Relaxed structures from a DFT study of Si on Se's site in free-standing monolayer 1T-PtSe2

They can include metastable forms and reference structures, such as a clean host or a free molecule. Learned potentials proposed many of the starting structures, and made any amorphous part.

A slab (Pt25Se49Si, charge +2), relaxed in r2SCAN+rVV10:
75
Lattice="18.4222 0 0 -9.2111 15.9541 0 0 0 19" pbc="T T F"
Se 16.516 1.027 7.928
Se 1.857 1.073 7.946
Se 0.016 4.26 7.946
Se 14.735 4.212 8.033
Se -1.833 7.398 7.97
Se 12.881 7.419 8.034
Se -3.707 10.622 7.961
Se 0.024 10.631 8.028
Se 11.024 10.636 8.034
Se -1.834 13.85 8.029
Se 9.174 13.846 8.033
Se -5.562 13.857 7.971
Se 9.209 1.072 8.123
Se 12.873 1.051 8.059
Se 11.042 4.241 8.105
Se 9.164 7.418 8.14
Se 3.691 10.63 8.123
Se 7.352 10.634 8.105
Se 1.846 13.829 8.08
Se 5.504 13.813 8.059
Se 5.551 1.126 8.158
Se 7.317 4.252 8.249
Se 1.909 7.435 8.157
Se 5.499 7.402 8.248
Se 3.533 4.167 8.691
Pt 18.38 0.068 9.287
Pt 16.617 3.12 9.286
Pt 14.747 6.339 9.326
Pt -1.861 9.561 9.293
Pt 12.888 9.568 9.333
Pt -3.703 12.751 9.293
Pt 11.021 12.793 9.327
Si 0.735 2.55 9.415
Pt 12.922 3.18 9.386
Pt -0.016 6.387 9.37
Pt 11.06 6.376 9.415
Pt 1.834 9.588 9.43
Pt 9.21 9.581 9.415
Pt -0.011 12.757 9.366
Pt 3.68 12.769 9.418
Pt 7.373 12.792 9.387
Pt -5.529 15.936 9.371
Pt -1.833 15.938 9.431
Pt 1.845 15.947 9.418
Pt 5.518 15.949 9.354
Pt 9.232 3.183 9.479
Pt 5.531 9.595 9.479
Pt 7.374 6.385 9.551
Pt 5.563 3.158 9.652
Pt 3.675 6.429 9.651
Se -3.685 8.483 10.624
Se -5.549 11.711 10.624
Se -1.888 11.673 10.628
Se 11.105 2.123 10.746
Se 14.827 2.115 10.677
Pt 2.372 3.495 10.721
Se -1.829 5.235 10.658
Se 12.928 5.315 10.706
Se -0.073 8.517 10.67
Se 11.074 8.521 10.712
Se 1.814 11.717 10.731
Se 5.55 11.747 10.746
Se 9.225 11.729 10.707
Se -3.713 14.822 10.671
Se -7.434 14.943 10.659
Se 0.001 14.857 10.731
Se 3.705 14.902 10.73
Se 7.403 14.974 10.677
Se 7.453 2.071 10.837
Se 9.263 5.321 10.811
Se 3.678 8.61 10.837
Se 7.397 8.552 10.811
Se 5.57 5.343 10.989
Se 3.953 1.749 11.072
Se 1.65 5.738 11.069

A slab (Pt25Se49Si, charge +2), relaxed in r2SCAN+rVV10:
75
Lattice="18.4222 0 0 -9.2111 15.9541 0 0 0 19" pbc="T T F"
Se 3.806 4.323 8.111
Se 14.622 4.322 8.111
Se 9.214 13.689 8.111
Se 9.214 1.044 8.223
Se 1.865 1.053 8.188
Se 5.533 1.05 8.217
Se 12.895 1.05 8.217
Se 16.562 1.053 8.188
Se 7.388 4.246 8.177
Se 11.041 4.246 8.177
Se 0.002 4.277 8.189
Se 9.215 7.442 8.157
Se -1.831 7.454 8.217
Se 1.837 7.454 8.217
Se 5.533 7.459 8.177
Se 12.896 7.459 8.177
Se -3.666 10.643 8.223
Se 0.003 10.641 8.236
Se 3.672 10.643 8.223
Se 7.359 10.623 8.177
Se 11.07 10.623 8.177
Se -5.512 13.828 8.217
Se -1.834 13.822 8.236
Se 1.84 13.822 8.236
Se 5.517 13.828 8.217
Pt 1.901 3.224 9.532
Pt 5.542 3.197 9.517
Pt 9.214 3.183 9.526
Pt 12.886 3.197 9.517
Pt 16.526 3.223 9.534
Pt 3.701 6.389 9.517
Pt 7.376 6.381 9.492
Pt 11.054 6.381 9.492
Pt 14.728 6.388 9.517
Pt -5.519 9.573 9.526
Pt 5.525 9.573 9.525
Pt 9.215 9.565 9.491
Pt 7.371 12.745 9.516
Pt 11.056 12.745 9.516
Pt 9.213 15.889 9.53
Pt 0.003 6.386 9.554
Pt -1.837 9.574 9.558
Pt 1.843 9.574 9.557
Pt -3.679 12.763 9.557
Pt 0.003 12.762 9.567
Pt 3.684 12.762 9.557
Pt -1.839 15.949 9.557
Pt 1.844 15.949 9.557
Pt -5.52 15.951 9.554
Pt 5.525 15.95 9.554
Si 0.003 2.125 10.172
Se 5.543 5.325 10.841
Se 9.215 5.324 10.83
Se 12.886 5.324 10.842
Se 7.38 8.502 10.829
Se 11.049 8.501 10.83
Se 9.214 11.68 10.839
Se 3.701 2.146 10.866
Se 7.369 2.135 10.866
Se 11.059 2.135 10.866
Se 14.726 2.145 10.868
Se -1.863 5.32 10.868
Se 1.87 5.32 10.867
Se -3.688 8.501 10.866
Se 0.003 8.499 10.884
Se 3.695 8.501 10.866
Se -5.533 11.695 10.865
Se -1.844 11.696 10.889
Se 1.849 11.696 10.889
Se 5.539 11.694 10.865
Se -7.377 14.866 10.864
Se -3.69 14.894 10.883
Se 0.003 14.894 10.889
Se 3.696 14.893 10.884
Se 7.383 14.866 10.864

A slab (Pt25Se49Si), relaxed in r2SCAN+rVV10:
75
Lattice="18.4222 0 0 -9.2111 15.9541 0 0 0 19" pbc="T T F"
Se 3.817 4.328 8.117
Se 14.611 4.328 8.117
Se 9.214 13.676 8.118
Se 1.864 1.051 8.183
Se 5.539 1.06 8.218
Se 9.214 1.061 8.232
Se 12.889 1.06 8.218
Se 16.564 1.05 8.182
Se 0.003 4.276 8.182
Se 7.391 4.252 8.218
Se 11.038 4.252 8.218
Se 9.214 7.444 8.211
Se -1.842 7.453 8.217
Se 1.848 7.454 8.217
Se 5.539 7.461 8.217
Se 12.89 7.461 8.217
Se -3.681 10.636 8.232
Se 0.003 10.639 8.225
Se 3.686 10.636 8.232
Se 7.362 10.619 8.218
Se 11.066 10.619 8.218
Se -5.517 13.818 8.218
Se -1.836 13.824 8.226
Se 1.842 13.824 8.226
Se 5.523 13.818 8.218
Pt 1.883 3.212 9.508
Pt 5.547 3.195 9.532
Pt 12.881 3.195 9.532
Pt 16.545 3.211 9.507
Pt 0.003 6.387 9.537
Pt 3.701 6.393 9.531
Pt 7.376 6.383 9.536
Pt 11.052 6.383 9.536
Pt 14.727 6.393 9.531
Pt 9.214 9.566 9.537
Pt 7.368 12.744 9.532
Pt 11.06 12.744 9.532
Pt -5.519 15.95 9.538
Pt 5.525 15.95 9.538
Pt 9.214 15.908 9.509
Pt 9.214 3.189 9.554
Pt -5.524 9.571 9.553
Pt -1.839 9.573 9.551
Pt 1.844 9.573 9.552
Pt 5.529 9.571 9.553
Pt -3.68 12.762 9.552
Pt 0.003 12.762 9.554
Pt 3.685 12.762 9.552
Pt -1.838 15.951 9.552
Pt 1.844 15.951 9.552
Si 0.003 2.125 10.207
Se 3.694 2.144 10.841
Se 14.735 2.144 10.841
Se -1.858 5.314 10.84
Se 1.864 5.314 10.841
Se -7.378 14.874 10.842
Se 7.383 14.874 10.842
Se 7.367 2.121 10.883
Se 11.061 2.121 10.883
Se 5.535 5.32 10.855
Se 9.214 5.319 10.868
Se 12.893 5.32 10.855
Se -3.675 8.506 10.882
Se 0.003 8.499 10.87
Se 3.68 8.506 10.883
Se 7.374 8.506 10.868
Se 11.054 8.506 10.868
Se -5.522 11.705 10.883
Se -1.839 11.698 10.879
Se 1.845 11.699 10.879
Se 5.528 11.705 10.883
Se 9.214 11.692 10.856
Se -3.689 14.893 10.871
Se 0.003 14.889 10.879
Se 3.695 14.894 10.871

A slab (Pt25Se49Si), relaxed in r2SCAN+rVV10:
75
Lattice="18.4222 0 0 -9.2111 15.9541 0 0 0 19" pbc="T T F"
Se 3.809 4.33 8.117
Se 14.607 4.33 8.118
Se 9.208 13.681 8.116
Se 1.858 1.054 8.181
Se 5.535 1.063 8.218
Se 9.208 1.064 8.235
Se 12.882 1.064 8.218
Se 16.559 1.055 8.18
Se -0.003 4.278 8.181
Se 7.385 4.256 8.219
Se 11.031 4.256 8.22
Se 9.208 7.447 8.214
Se -1.849 7.458 8.218
Se 1.843 7.458 8.218
Se 5.533 7.464 8.219
Se 12.883 7.464 8.219
Se -3.686 10.639 8.234
Se -0.003 10.642 8.229
Se 3.68 10.639 8.234
Se 7.356 10.621 8.219
Se 11.06 10.621 8.218
Se -5.522 13.821 8.217
Se -1.841 13.827 8.229
Se 1.836 13.827 8.229
Se 5.516 13.821 8.217
Pt 3.687 -0.001 9.536
Pt 14.73 -0.001 9.535
Pt 1.877 3.215 9.507
Pt 5.541 3.198 9.531
Pt 12.875 3.198 9.532
Pt 16.539 3.215 9.508
Pt -0.003 6.39 9.536
Pt 3.695 6.396 9.531
Pt 7.371 6.386 9.539
Pt 11.046 6.386 9.539
Pt 14.721 6.396 9.532
Pt 9.208 9.569 9.539
Pt 7.362 12.747 9.53
Pt 11.054 12.747 9.53
Pt 9.208 15.912 9.506
Pt 7.367 0.001 9.555
Pt 11.049 0.001 9.555
Pt 9.208 3.193 9.556
Pt -1.845 9.576 9.554
Pt 1.839 9.576 9.554
Pt 5.524 9.574 9.555
Pt 12.892 9.574 9.555
Pt -3.686 12.765 9.554
Pt -0.003 12.765 9.558
Pt 3.68 12.765 9.554
Si -0.003 2.129 10.211
Se 3.688 2.146 10.84
Se 14.728 2.146 10.84
Se -1.863 5.319 10.841
Se 1.858 5.318 10.84
Se -7.384 14.878 10.839
Se 7.378 14.878 10.839
Se 7.36 2.125 10.884
Se 11.056 2.125 10.884
Se 5.528 5.322 10.856
Se 9.208 5.323 10.871
Se 12.888 5.323 10.856
Se -3.681 8.508 10.884
Se -0.003 8.501 10.871
Se 3.675 8.508 10.884
Se 7.368 8.51 10.871
Se 11.048 8.51 10.871
Se -5.529 11.708 10.883
Se -1.845 11.701 10.882
Se 1.84 11.701 10.882
Se 5.523 11.709 10.883
Se 9.208 11.697 10.855
Se -3.696 14.897 10.872
Se -0.003 14.893 10.883
Se 3.69 14.897 10.872

A slab (Pt25Se49Si, net moment 2 μB), relaxed in r2SCAN+rVV10:
75
Lattice="18.4222 0 0 -9.2111 15.9541 0 0 0 19" pbc="T T F"
Se 1.881 1.102 7.973
Se 16.564 1.054 7.95
Se 0.053 4.268 7.973
Se 14.654 4.275 7.973
Se -1.845 7.41 7.962
Se 12.862 7.428 8.041
Se -3.718 10.617 7.956
Se 0.027 10.634 8.007
Se 11.021 10.616 8.041
Se 9.187 13.745 7.974
Se -5.558 13.842 7.962
Se -1.83 13.851 8.008
Se 9.215 1.084 8.117
Se 12.89 1.069 8.054
Se 11.03 4.249 8.113
Se 3.704 10.628 8.117
Se 7.352 10.618 8.113
Se 1.861 13.837 8.056
Se 5.528 13.819 8.054
Se 5.558 1.128 8.153
Se 1.914 7.439 8.153
Se 9.155 7.413 8.159
Se 7.315 4.255 8.251
Se 5.5 7.398 8.251
Se 3.596 4.203 8.529
Pt 14.755 0.01 9.341
Pt 0.008 0.078 9.282
Pt -1.772 3.159 9.282
Pt 14.739 6.36 9.323
Pt -1.857 9.569 9.28
Pt 12.887 9.567 9.34
Pt -3.695 12.752 9.281
Pt 0 12.763 9.342
Pt 11.036 12.775 9.323
Pt 11.07 0.001 9.4
Pt 12.922 3.19 9.384
Pt -0.012 6.398 9.358
Pt 11.052 6.376 9.428
Pt 1.838 9.593 9.416
Pt 9.206 9.574 9.428
Pt 3.694 12.777 9.4
Pt 7.382 12.787 9.384
Pt -5.518 15.935 9.359
Pt -1.826 15.94 9.417
Si 0.663 2.511 9.527
Pt 9.225 3.183 9.482
Pt 5.528 9.588 9.482
Pt 5.545 3.148 9.644
Pt 3.656 6.418 9.644
Pt 7.359 6.376 9.565
Se 14.838 2.138 10.649
Se -1.836 5.263 10.629
Se -3.669 8.501 10.632
Se -5.525 11.716 10.632
Se -1.869 11.684 10.613
Se -7.413 14.924 10.629
Se 7.429 14.972 10.649
Se 11.109 2.114 10.748
Pt 2.323 3.468 10.748
Se 12.932 5.32 10.702
Se -0.069 8.534 10.657
Se 11.077 8.522 10.725
Se 1.821 11.729 10.709
Se 9.231 11.73 10.702
Se 5.543 11.754 10.748
Se -3.697 14.817 10.658
Se 0.016 14.856 10.71
Se 3.72 14.911 10.706
Se 7.447 2.058 10.839
Se 9.253 5.31 10.821
Se 7.383 8.549 10.821
Se 3.663 8.61 10.839
Se 3.945 1.758 11.05
Se 5.537 5.324 10.969
Se 1.652 5.726 11.048

A slab (Pt25Se49Si, charge +1, net moment 1 μB), relaxed in r2SCAN+rVV10:
75
Lattice="18.4222 0 0 -9.2111 15.9541 0 0 0 19" pbc="T T F"
Se 16.521 1.03 7.932
Se 1.86 1.091 7.97
Se 0.034 4.252 7.975
Se -1.84 7.395 7.985
Se -3.715 10.617 7.975
Se 0.017 10.628 8.028
Se -1.84 13.845 8.027
Se 9.179 13.848 8.049
Se -5.568 13.852 7.983
Se 9.207 1.075 8.121
Se 12.872 1.057 8.059
Se 11.05 4.248 8.116
Se 14.74 4.216 8.05
Se 12.884 7.42 8.062
Se 3.693 10.626 8.122
Se 7.362 10.637 8.117
Se 11.026 10.638 8.062
Se 1.844 13.828 8.074
Se 5.509 13.81 8.059
Se 5.55 1.123 8.155
Se 7.327 4.258 8.238
Se 1.905 7.435 8.158
Se 5.508 7.407 8.239
Se 9.173 7.423 8.16
Se 3.622 4.219 8.508
Pt -0.042 0.087 9.289
Pt -1.791 3.111 9.29
Pt -1.861 9.559 9.302
Pt -3.705 12.753 9.301
Pt 11.021 12.8 9.349
Pt 5.518 15.949 9.348
Pt 12.924 3.178 9.398
Pt 14.754 6.335 9.35
Pt -0.007 6.383 9.377
Pt 11.061 6.376 9.436
Pt 1.833 9.586 9.428
Pt 9.21 9.582 9.437
Pt 12.889 9.568 9.358
Pt -0.012 12.756 9.363
Pt 3.68 12.768 9.413
Pt 7.372 12.795 9.398
Pt -5.529 15.946 9.374
Pt -1.835 15.939 9.427
Pt 1.843 15.948 9.413
Si 0.79 2.579 9.473
Pt 9.23 3.184 9.477
Pt 5.531 9.593 9.478
Pt 5.556 3.155 9.633
Pt 3.669 6.426 9.635
Pt 7.369 6.382 9.553
Se -3.678 8.485 10.643
Se -5.544 11.717 10.643
Se -1.883 11.676 10.632
Se 11.104 2.116 10.749
Se 14.83 2.107 10.678
Se -1.816 5.226 10.667
Se 12.931 5.307 10.725
Se -0.069 8.516 10.672
Se 11.073 8.52 10.736
Se 1.814 11.719 10.726
Se 5.543 11.75 10.749
Se 9.219 11.736 10.725
Se -3.713 14.827 10.67
Se 0.003 14.856 10.726
Se 3.703 14.901 10.723
Se -7.434 14.959 10.665
Se 7.399 14.982 10.677
Se 7.451 2.069 10.834
Pt 2.37 3.497 10.777
Se 9.256 5.313 10.816
Se 3.675 8.61 10.835
Se 7.387 8.55 10.816
Se 5.553 5.332 10.959
Se 3.974 1.772 11.062
Se 1.68 5.749 11.068

A slab (Pt25Se49Si, charge +1, net moment 1 μB), relaxed in r2SCAN+rVV10:
75
Lattice="18.4222 0 0 -9.2111 15.9541 0 0 0 19" pbc="T T F"
Se 16.56 1.052 7.946
Se 0.036 4.274 7.947
Se -1.839 7.412 7.948
Se -3.712 10.62 7.94
Se 1.878 1.086 7.951
Se 14.655 4.269 7.961
Se 12.858 7.424 8.014
Se 0.033 10.637 8.006
Se 11.017 10.614 8.014
Se 9.183 13.745 7.96
Se -5.554 13.848 7.95
Se -1.825 13.856 8.008
Se 9.215 1.08 8.117
Se 12.89 1.063 8.053
Se 11.021 4.24 8.102
Se 9.146 7.407 8.139
Se 3.702 10.632 8.115
Se 7.342 10.615 8.101
Se 1.862 13.838 8.061
Se 5.524 13.823 8.053
Se 5.556 1.131 8.155
Se 1.917 7.438 8.15
Se 7.302 4.248 8.26
Se 5.489 7.391 8.258
Se 3.507 4.152 8.698
Pt 14.754 0.01 9.346
Pt 0.009 0.059 9.277
Pt -1.786 3.169 9.276
Pt 14.733 6.363 9.301
Pt -1.859 9.57 9.27
Pt 12.884 9.566 9.314
Pt -3.694 12.75 9.271
Pt 0 12.763 9.343
Pt 11.035 12.768 9.302
Pt 11.07 0 9.403
Pt 12.921 3.191 9.373
Pt -0.021 6.401 9.351
Pt 11.049 6.375 9.407
Pt 1.838 9.594 9.416
Pt 9.203 9.571 9.406
Pt 3.694 12.778 9.403
Pt 7.382 12.784 9.373
Pt -5.52 15.925 9.357
Pt -1.826 15.939 9.419
Si 0.616 2.483 9.468
Pt 9.225 3.181 9.482
Pt 5.526 9.589 9.481
Pt 7.362 6.378 9.56
Pt 5.546 3.152 9.66
Pt 3.661 6.419 9.656
Se 14.834 2.145 10.649
Se -1.849 5.272 10.622
Se -3.678 8.5 10.61
Se -5.53 11.709 10.611
Se -1.875 11.68 10.606
Se -7.414 14.907 10.624
Se 7.432 14.964 10.649
Se 11.108 2.121 10.742
Pt 2.325 3.466 10.705
Se 12.928 5.327 10.685
Se -0.074 8.535 10.654
Se 11.076 8.522 10.7
Se 1.82 11.726 10.711
Se 9.235 11.722 10.685
Se 5.549 11.75 10.742
Se -3.699 14.811 10.657
Se 0.013 14.857 10.712
Se 3.721 14.911 10.711
Se 7.446 2.061 10.84
Se 9.257 5.317 10.814
Se 7.391 8.549 10.813
Se 3.665 8.609 10.837
Se 5.553 5.335 10.996
Se 3.924 1.735 11.06
Se 1.622 5.716 11.05

A slab (Pt25Se49Si, charge +1, net moment 1 μB), relaxed in r2SCAN+rVV10:
75
Lattice="18.4222 0 0 -9.2111 15.9541 0 0 0 19" pbc="T T F"
Se 3.8 4.328 8.118
Se 14.622 4.326 8.111
Se 9.209 13.686 8.113
Se 1.851 1.069 8.19
Se 5.524 1.059 8.227
Se 9.21 1.051 8.236
Se 12.892 1.054 8.217
Se 16.554 1.069 8.186
Se 7.39 4.239 8.205
Se 11.042 4.242 8.202
Se -0.009 4.296 8.183
Se 9.219 7.432 8.185
Se -1.838 7.465 8.212
Se 1.841 7.465 8.211
Se 5.541 7.453 8.194
Se 12.893 7.454 8.196
Se -3.677 10.645 8.23
Se 3.681 10.641 8.223
Se 7.363 10.614 8.193
Se 11.072 10.618 8.199
Se -0.001 10.65 8.232
Se -5.522 13.832 8.223
Se -1.843 13.831 8.239
Se 1.836 13.828 8.234
Se 5.517 13.825 8.212
Pt 1.873 3.239 9.525
Pt 5.531 3.201 9.529
Pt 12.9 3.196 9.523
Pt 16.546 3.226 9.533
Pt -3.688 6.387 9.518
Pt 0.003 6.402 9.54
Pt 3.7 6.4 9.517
Pt 7.38 6.374 9.516
Pt 11.058 6.373 9.518
Pt -5.519 9.566 9.54
Pt 5.53 9.566 9.532
Pt 9.218 9.556 9.51
Pt 7.363 12.733 9.515
Pt 11.054 12.741 9.523
Pt 5.525 15.948 9.544
Pt 9.199 15.893 9.514
Pt 3.676 0.003 9.554
Pt 7.364 0.002 9.563
Pt 9.217 3.182 9.55
Pt -1.84 9.581 9.554
Pt 1.843 9.582 9.55
Pt -3.687 12.767 9.559
Pt -0.002 12.769 9.565
Pt 3.683 12.762 9.551
Pt 1.844 15.952 9.559
Si 0.017 2.098 10.197
Se 5.534 5.33 10.848
Se 7.378 8.498 10.843
Se 11.054 8.495 10.849
Se 9.208 11.675 10.837
Se -7.391 14.861 10.849
Se 7.379 14.852 10.843
Se 7.361 2.136 10.879
Se 11.074 2.132 10.876
Se 14.745 2.135 10.866
Se 3.681 2.154 10.86
Se -1.846 5.324 10.863
Se 1.863 5.334 10.853
Se 9.219 5.32 10.855
Se 12.902 5.319 10.853
Se -3.678 8.495 10.871
Se 0.004 8.51 10.875
Se 3.686 8.507 10.868
Se -5.532 11.693 10.873
Se -1.847 11.702 10.887
Se 1.846 11.702 10.883
Se 5.53 11.692 10.866
Se -3.703 14.899 10.881
Se 0 14.898 10.889
Se 3.698 14.891 10.876

A slab (Pt25Se49Si, charge +1, net moment 1 μB), relaxed in HSE06:
75
Lattice="18.4601 0 0 -9.23 15.9869 0 0 0 19" pbc="T T F"
Se 3.81 4.343 8.142
Se 14.638 4.341 8.132
Se 9.222 13.709 8.138
Se 1.848 1.068 8.198
Se 12.91 1.061 8.238
Se 16.582 1.068 8.19
Se -0.015 4.298 8.187
Se 7.403 4.256 8.231
Se 11.059 4.26 8.226
Se -1.848 7.479 8.233
Se 1.843 7.482 8.23
Se 5.551 7.476 8.22
Se 9.235 7.455 8.212
Se 12.913 7.476 8.222
Se 7.375 10.638 8.219
Se 11.091 10.643 8.228
Se 3.683 10.666 8.247
Se -5.539 13.862 8.249
Se 5.521 13.852 8.233
Se 5.531 1.065 8.251
Se 9.223 1.059 8.261
Se -3.69 10.67 8.258
Se -0.008 10.673 8.254
Se -1.853 13.862 8.263
Se 1.833 13.859 8.256
Pt 5.547 3.212 9.532
Pt 12.915 3.208 9.522
Pt 16.574 3.227 9.508
Pt 1.887 3.251 9.496
Pt 0 6.409 9.532
Pt 3.71 6.422 9.517
Pt 7.392 6.396 9.52
Pt 11.075 6.395 9.523
Pt 14.756 6.402 9.518
Pt -5.535 9.591 9.549
Pt 5.537 9.592 9.536
Pt 9.232 9.582 9.518
Pt 7.371 12.759 9.518
Pt 11.071 12.77 9.529
Pt 9.21 15.918 9.492
Pt 5.532 15.983 9.537
Pt 3.678 0.008 9.552
Pt 7.374 0.005 9.565
Pt 11.072 0.001 9.559
Pt 9.232 3.195 9.553
Pt -1.848 9.599 9.556
Pt 1.842 9.602 9.55
Pt -3.699 12.797 9.563
Pt -0.007 12.796 9.565
Pt 3.684 12.791 9.552
Si 0.031 2.103 10.137
Se 14.779 2.144 10.833
Se 3.684 2.167 10.83
Se -1.851 5.321 10.829
Se 1.87 5.341 10.816
Se 5.545 5.347 10.826
Se 9.234 5.337 10.838
Se 12.922 5.332 10.835
Se 0.001 8.52 10.849
Se 3.689 8.532 10.849
Se 7.389 8.523 10.827
Se 11.072 8.518 10.834
Se 5.532 11.722 10.85
Se 9.221 11.706 10.822
Se -7.417 14.901 10.826
Se 7.391 14.889 10.815
Se 7.378 2.143 10.861
Se 11.093 2.139 10.856
Se -3.688 8.512 10.853
Se -5.547 11.721 10.858
Se -1.854 11.726 10.866
Se 1.844 11.727 10.861
Se -3.718 14.936 10.859
Se -0.004 14.93 10.868
Se 3.703 14.926 10.851

A slab (Pt25Se49Si), relaxed in HSE06:
75
Lattice="18.4601 0 0 -9.23 15.9869 0 0 0 19" pbc="T T F"
Se 3.83 4.343 8.135
Se 14.63 4.343 8.135
Se 9.23 13.696 8.135
Se 1.867 1.053 8.18
Se 5.551 1.064 8.237
Se 12.909 1.064 8.237
Se 16.593 1.053 8.18
Se 0 4.289 8.18
Se 7.406 4.264 8.244
Se 11.054 4.264 8.244
Se -1.851 7.473 8.237
Se 1.851 7.473 8.237
Se 5.55 7.479 8.244
Se 9.23 7.46 8.24
Se 12.911 7.479 8.244
Se 7.374 10.638 8.244
Se 11.086 10.639 8.244
Se -5.53 13.845 8.237
Se 5.53 13.845 8.237
Se 9.23 1.065 8.259
Se -3.691 10.659 8.26
Se 0 10.662 8.251
Se 3.691 10.659 8.259
Se -1.842 13.853 8.251
Se 1.842 13.853 8.25
Pt 3.695 -0.002 9.528
Pt 1.891 3.224 9.474
Pt 5.558 3.204 9.53
Pt 12.902 3.204 9.53
Pt 16.569 3.224 9.475
Pt 0 6.399 9.528
Pt 3.707 6.409 9.53
Pt 7.389 6.398 9.543
Pt 11.071 6.398 9.543
Pt 14.753 6.409 9.53
Pt 9.23 9.586 9.543
Pt 7.38 12.769 9.53
Pt 11.081 12.769 9.53
Pt 9.23 15.935 9.474
Pt 5.535 15.985 9.528
Pt 7.385 -0.001 9.555
Pt 11.075 -0.001 9.555
Pt 9.23 3.197 9.56
Pt -5.538 9.592 9.56
Pt -1.845 9.594 9.555
Pt 1.845 9.594 9.555
Pt 5.538 9.592 9.56
Pt -3.69 12.79 9.555
Pt 0 12.79 9.558
Pt 3.69 12.79 9.555
Si 0 2.131 10.134
Se 3.691 2.152 10.806
Se 14.769 2.152 10.806
Se -1.863 5.319 10.806
Se 1.863 5.319 10.806
Se 5.541 5.331 10.834
Se 12.919 5.331 10.834
Se 0 8.511 10.846
Se 9.23 11.72 10.834
Se -7.402 14.912 10.806
Se -3.705 14.929 10.847
Se 3.705 14.929 10.846
Se 7.402 14.911 10.806
Se 7.379 2.125 10.865
Se 11.081 2.125 10.865
Se 9.23 5.331 10.853
Se -3.684 8.525 10.865
Se 3.684 8.525 10.865
Se 7.386 8.525 10.853
Se 11.074 8.525 10.853
Se -5.535 11.732 10.865
Se -1.846 11.724 10.861
Se 1.846 11.724 10.861
Se 5.535 11.732 10.865
Se 0 14.921 10.861

A slab (Pt25Se49Si, charge +2, net moment 2 μB), relaxed in HSE06:
75
Lattice="18.4601 0 0 -9.23 15.9869 0 0 0 19" pbc="T T F"
Se 3.816 4.337 8.13
Se 14.641 4.338 8.13
Se 9.229 13.71 8.13
Se 1.86 1.056 8.194
Se 5.539 1.055 8.24
Se 12.918 1.055 8.24
Se 16.597 1.056 8.194
Se -0.001 4.285 8.192
Se 7.403 4.261 8.207
Se 11.056 4.261 8.207
Se -1.839 7.471 8.237
Se 1.837 7.471 8.236
Se 5.545 7.481 8.205
Se 9.229 7.461 8.187
Se 12.914 7.48 8.205
Se 7.371 10.644 8.205
Se 11.087 10.644 8.205
Se -5.527 13.861 8.24
Se 5.525 13.86 8.239
Se 9.229 1.052 8.254
Se -3.68 10.668 8.251
Se -0.001 10.666 8.262
Se 3.678 10.668 8.251
Se -1.842 13.855 8.264
Se 1.84 13.855 8.264
Pt 14.767 0.001 9.55
Pt 1.906 3.235 9.512
Pt 5.553 3.211 9.514
Pt 9.229 3.196 9.537
Pt 12.905 3.211 9.515
Pt 16.553 3.234 9.512
Pt -0.001 6.397 9.546
Pt 3.709 6.406 9.512
Pt 7.39 6.4 9.501
Pt 11.069 6.4 9.502
Pt 14.749 6.405 9.513
Pt -5.536 9.596 9.534
Pt 5.534 9.596 9.534
Pt 9.229 9.586 9.5
Pt 7.384 12.77 9.514
Pt 11.073 12.771 9.514
Pt 9.229 15.913 9.516
Pt 3.691 0.001 9.55
Pt 7.382 0 9.561
Pt 11.076 0 9.561
Pt -1.845 9.595 9.559
Pt 1.843 9.595 9.558
Pt -3.692 12.792 9.56
Pt -0.001 12.792 9.572
Pt 3.689 12.792 9.56
Si -0.001 2.131 10.097
Se 7.376 2.146 10.847
Se 11.082 2.146 10.848
Se 3.696 2.158 10.838
Se 14.762 2.158 10.838
Se -1.871 5.324 10.835
Se 1.869 5.324 10.835
Se 5.552 5.34 10.82
Se 9.229 5.342 10.818
Se 12.907 5.34 10.821
Se -3.7 8.517 10.845
Se 3.698 8.516 10.844
Se 7.393 8.523 10.817
Se 11.065 8.523 10.817
Se -5.553 11.725 10.846
Se 5.55 11.724 10.846
Se 9.229 11.707 10.821
Se -7.403 14.904 10.84
Se 7.401 14.903 10.84
Se -0.001 8.511 10.857
Se -1.853 11.721 10.869
Se 1.851 11.721 10.869
Se -3.709 14.931 10.86
Se -0.001 14.93 10.87
Se 3.706 14.931 10.86

A slab (Pt25Se49Si, charge -1, net moment 1 μB), relaxed in r2SCAN+rVV10:
75
Lattice="18.4222 0 0 -9.2111 15.9541 0 0 0 19" pbc="T T F"
Se 3.839 4.347 8.106
Se 14.578 4.347 8.106
Se 9.208 13.649 8.109
Se 1.832 1.069 8.212
Se 5.531 1.071 8.218
Se 9.208 1.074 8.234
Se 12.886 1.071 8.218
Se 16.584 1.069 8.212
Se -0.003 4.248 8.21
Se 7.388 4.259 8.236
Se 11.028 4.259 8.236
Se 9.208 7.448 8.237
Se -1.854 7.451 8.217
Se 1.848 7.451 8.217
Se 5.538 7.466 8.236
Se 12.878 7.466 8.235
Se -3.695 10.634 8.234
Se -0.003 10.638 8.215
Se 3.689 10.634 8.234
Se 7.357 10.618 8.237
Se 11.059 10.618 8.237
Se -5.531 13.82 8.219
Se -1.845 13.829 8.215
Se 1.84 13.829 8.215
Se 5.526 13.82 8.219
Pt 3.68 0.003 9.533
Pt 7.365 0.001 9.546
Pt 11.052 0.001 9.546
Pt 14.736 0.003 9.533
Pt 1.845 3.196 9.522
Pt 5.536 3.197 9.54
Pt 12.88 3.197 9.539
Pt 16.572 3.196 9.522
Pt -0.003 6.382 9.531
Pt 3.692 6.392 9.539
Pt 14.725 6.392 9.539
Pt -1.844 9.574 9.546
Pt 1.838 9.574 9.546
Pt -3.687 12.766 9.547
Pt -0.003 12.765 9.541
Pt 3.682 12.766 9.547
Pt 7.364 12.752 9.541
Pt 11.053 12.752 9.541
Pt 9.208 15.95 9.525
Pt 9.208 3.192 9.57
Pt 7.369 6.385 9.558
Pt 11.047 6.385 9.558
Pt -5.529 9.575 9.57
Pt 5.523 9.575 9.57
Pt 9.208 9.571 9.559
Si -0.003 2.129 10.507
Se 3.678 2.142 10.838
Se 14.738 2.142 10.838
Se -1.854 5.312 10.837
Se 1.848 5.311 10.837
Se -7.383 14.889 10.84
Se 7.378 14.89 10.84
Se 7.358 2.113 10.893
Se 11.058 2.113 10.893
Se 5.52 5.318 10.866
Se 9.208 5.318 10.889
Se 12.896 5.318 10.866
Se -3.669 8.512 10.892
Se -0.003 8.505 10.862
Se 3.664 8.512 10.893
Se 7.364 8.511 10.89
Se 11.052 8.511 10.89
Se -5.519 11.716 10.894
Se -1.841 11.703 10.869
Se 1.835 11.704 10.869
Se 5.513 11.716 10.894
Se 9.208 11.705 10.867
Se -3.692 14.895 10.864
Se -0.003 14.888 10.869
Se 3.686 14.895 10.864
